Relaxed structures: R-3m LaCuO2(01-12) on P63/mmc MoTe2(0001)

5 cells of LaCuO2(01-12) on 10 of MoTe2(0001), with [4-1-3-1] along [5-4-10]; the film is strained by −1.6% and −4.6% in the plane and +3.5% along its normal. The learned potential PET-MAD placed the film on the substrate, for up to three pairs of terminations. DFT then relaxed up to 6 Å on each side of the interface, with the rest of the substrate held and the rest of the film rigid, and the same atoms of each slab alone.

The strained slab of R-3m LaCuO2(01-12) alone (30 Cu, 30 La and 60 O atoms), relaxed in r2SCAN+rVV10:
120
Lattice="-1.7729 9.2123 0 -10.6375 -6.1415 0 0 0 30.24" pbc="T T F"
O -7.699 -4.207 6.52
O -10.537 -1.752 6.521
O -3.799 0.092 6.521
O -6.637 2.55 6.521
O -2.736 6.849 6.517
La -8.355 -2.092 7.175
La -1.616 -0.247 7.173
La -11.193 0.364 7.175
La -4.455 2.207 7.175
La -7.289 4.667 7.173
Cu -4.903 -1.087 7.264
Cu -7.741 1.371 7.264
Cu -1.004 3.212 7.264
Cu -10.574 3.826 7.263
Cu -3.838 5.67 7.26
O -6.036 -2.277 7.946
O -8.873 0.179 7.944
O -2.136 2.021 7.946
O -11.707 2.635 7.944
O -4.969 4.478 7.944
O -8.519 -2.283 9.516
O -1.78 -0.443 9.514
O -11.355 0.174 9.516
O -4.62 2.016 9.515
O -7.452 4.472 9.514
Cu -9.624 -3.449 10.291
La -6.244 -2.521 10.331
Cu -2.885 -1.608 10.29
La -9.078 -0.061 10.33
Cu -5.723 0.849 10.291
La -2.345 1.777 10.332
La -11.914 2.396 10.33
Cu -8.556 3.305 10.289
La -5.177 4.239 10.33
Cu -1.82 5.147 10.292
O -10.713 -4.605 11.097
O -6.811 -0.307 11.097
O -9.646 2.152 11.097
O -2.91 3.992 11.097
O -5.748 6.451 11.097
O -6.414 -2.706 12.772
O -9.251 -0.25 12.772
O -2.514 1.593 12.772
O -12.087 2.207 12.772
O -5.35 4.049 12.772
La -10.879 -4.812 13.525
Cu -7.508 -3.892 13.523
Cu -10.345 -1.435 13.523
La -6.979 -0.512 13.525
Cu -3.608 0.407 13.523
La -9.816 1.944 13.525
Cu -6.444 2.864 13.523
La -3.079 3.787 13.525
La -5.915 6.243 13.525
Cu -2.544 7.163 13.523
O -4.707 -0.773 14.276
O -7.543 1.684 14.276
O -0.806 3.526 14.276
O -10.38 4.14 14.276
O -3.643 5.983 14.276
O -7.051 -0.617 15.969
O -0.314 1.226 15.969
O -9.888 1.84 15.969
O -3.151 3.682 15.969
O -5.987 6.139 15.969
Cu -8.145 -1.802 16.72
La -4.779 -0.88 16.722
Cu -1.408 0.04 16.72
Cu -10.982 0.654 16.72
La -7.616 1.577 16.722
Cu -4.245 2.497 16.72
La -0.879 3.42 16.722
La -10.453 4.034 16.722
Cu -7.082 4.953 16.72
La -3.716 5.876 16.722
O -9.244 -2.982 17.474
O -2.507 -1.14 17.474
O -5.344 1.317 17.474
O -8.181 3.773 17.474
O -1.443 5.616 17.474
O -4.934 -1.074 19.134
O -7.771 1.383 19.134
O -1.034 3.225 19.134
O -10.608 3.84 19.134
O -3.871 5.682 19.134
La -9.41 -3.166 19.905
Cu -6.03 -2.239 19.93
La -2.673 -1.323 19.905
Cu -8.867 0.218 19.93
La -5.51 1.133 19.905
Cu -2.129 2.06 19.93
Cu -11.703 2.675 19.93
La -8.347 3.59 19.905
Cu -4.966 4.517 19.93
La -1.61 5.432 19.905
O -7.138 -3.406 20.714
O -9.974 -0.949 20.714
O -3.237 0.893 20.714
O -6.074 3.35 20.714
O -2.173 7.649 20.714
O -9.596 -3.386 22.269
O -2.859 -1.543 22.269
O -5.696 0.913 22.269
O -8.533 3.37 22.269
O -1.795 5.212 22.269
Cu -10.735 -4.578 22.939
Cu -6.835 -0.279 22.939
Cu -9.671 2.177 22.939
Cu -2.934 4.02 22.939
Cu -5.771 6.476 22.939
La -7.282 -3.574 23.058
La -10.119 -1.117 23.058
La -3.382 0.725 23.058
La -6.218 3.182 23.058
La -2.318 7.481 23.058
O -7.934 -1.459 23.688
O -1.197 0.383 23.688
O -10.771 0.997 23.688
O -4.034 2.84 23.688
O -6.871 5.296 23.688
